Relaxed point defects in Sc4Zr3O12 (P-1)

Each is one defect in a periodic cell, named by the atoms that it adds and removes. Nearby atoms may have rearranged, and its site needn't be the most stable one. Unless it was free, the lattice is the bulk crystal's, which may come from another functional.

One O vacancy (O71Sc24Zr18), relaxed in r2SCAN:
113
Lattice="-7.2092 6.1105 -0.0001 -5.2019 8.4824 -11.8501 -16.4881 2.3887 -11.8501" pbc="T T T"
O -24.195 13.341 -23.251
O -25.525 14.569 -21.303
Zr -19.082 10.303 -20.73
O -21.054 9.636 -20.345
O -19.919 12.182 -20.251
Sc -22.024 12.084 -19.886
O -23.466 13.625 -19.628
Sc -25.378 13.601 -18.855
O -18.845 9.521 -18.795
Zr -21.288 8.95 -18.416
Zr -22.335 15.059 -18.418
O -22.34 10.853 -18.219
O -16.185 10.854 -18.226
O -21.257 13.317 -18.16
O -16.895 8.506 -17.27
O -25.196 12.145 -17.314
O -19.03 12.14 -17.296
Zr -17.938 10.401 -17.066
O -20.388 9.834 -16.699
O -14.234 9.841 -16.691
Sc -14.904 11.879 -16.663
Sc -21.064 11.865 -16.613
O -22.975 11.847 -15.866
O -16.801 11.837 -15.859
Sc -17.208 7.274 -15.604
Sc -18.249 13.376 -15.599
O -19.311 7.189 -15.24
O -20.35 13.301 -15.204
O -18.187 9.742 -15.132
O -12.032 9.736 -15.143
Zr -20.153 9.059 -14.764
Zr -14.004 9.06 -14.76
O -15.911 8.406 -14.467
O -16.947 14.494 -14.456
O -22.068 8.407 -14.447
O -20.921 10.911 -14.22
O -14.745 10.9 -14.183
Sc -23.019 10.838 -13.951
Sc -10.689 10.86 -13.953
Sc -16.833 10.845 -13.924
O -17.259 6.243 -13.721
O -18.315 12.343 -13.709
O -12.157 12.362 -13.717
Zr -19.15 6.359 -12.951
Zr -13.011 6.341 -12.945
O -7.461 8.34 -12.876
O -19.761 8.356 -12.864
Zr -14.061 12.454 -12.938
O -13.754 8.321 -12.81
Sc -22.374 7.757 -12.469
Sc -16.124 7.76 -12.457
Sc -10.022 7.751 -12.475
O -16.105 3.573 -12.281
O -15.037 5.991 -12.262
O -10.966 9.689 -12.296
O -16.083 12.151 -12.266
O -17.019 9.657 -12.229
O -12.818 4.834 -11.408
O -17.928 7.29 -11.377
O -11.792 7.302 -11.39
O -13.891 10.947 -11.383
O -12.838 13.393 -11.365
Sc -18.836 9.223 -11.18
Sc -12.723 9.239 -11.193
Sc -6.568 9.22 -11.178
O -21.482 8.635 -10.778
O -9.123 8.644 -10.782
Zr -14.87 4.519 -10.71
Zr -9.742 10.64 -10.719
Zr -15.899 10.653 -10.647
O -16.762 4.626 -9.932
O -10.611 4.627 -9.934
O -11.637 10.726 -9.939
Sc -18.221 6.142 -9.708
Sc -12.069 6.126 -9.723
Sc -5.885 6.122 -9.693
O -14.165 6.096 -9.492
O -7.964 6.082 -9.376
O -11.973 2.479 -9.214
O -13.07 8.609 -9.234
O -6.858 8.599 -9.191
Zr -14.932 7.918 -8.896
Zr -8.762 7.938 -8.874
O -8.555 3.678 -8.478
O -16.909 7.265 -8.493
O -10.755 7.277 -8.512
O -9.604 9.797 -8.397
Sc -10.668 3.585 -8.056
Sc -11.705 9.686 -8.047
O -12.118 5.14 -7.794
O -5.924 5.117 -7.782
Sc -7.846 5.126 -7.052
Sc -14.016 5.102 -6.985
O -14.72 7.128 -6.948
O -8.544 7.15 -6.942
Zr -10.987 6.575 -6.583
O -9.884 4.834 -6.375
O -12.048 8.469 -6.388
O -3.72 4.822 -6.328
O -7.669 3.656 -5.499
O -12.745 6.124 -5.427
O -6.573 6.12 -5.443
Zr -6.594 1.92 -5.231
Zr -7.612 8.027 -5.239
O -10.101 7.453 -4.857
Sc -3.541 3.376 -4.782
O -5.455 3.364 -4.026
Sc -6.897 4.909 -3.765
O -8.996 4.806 -3.413
O -7.864 7.337 -3.317
Zr -9.84 6.679 -2.929
O -3.387 2.418 -2.364
O -4.712 3.651 -0.415
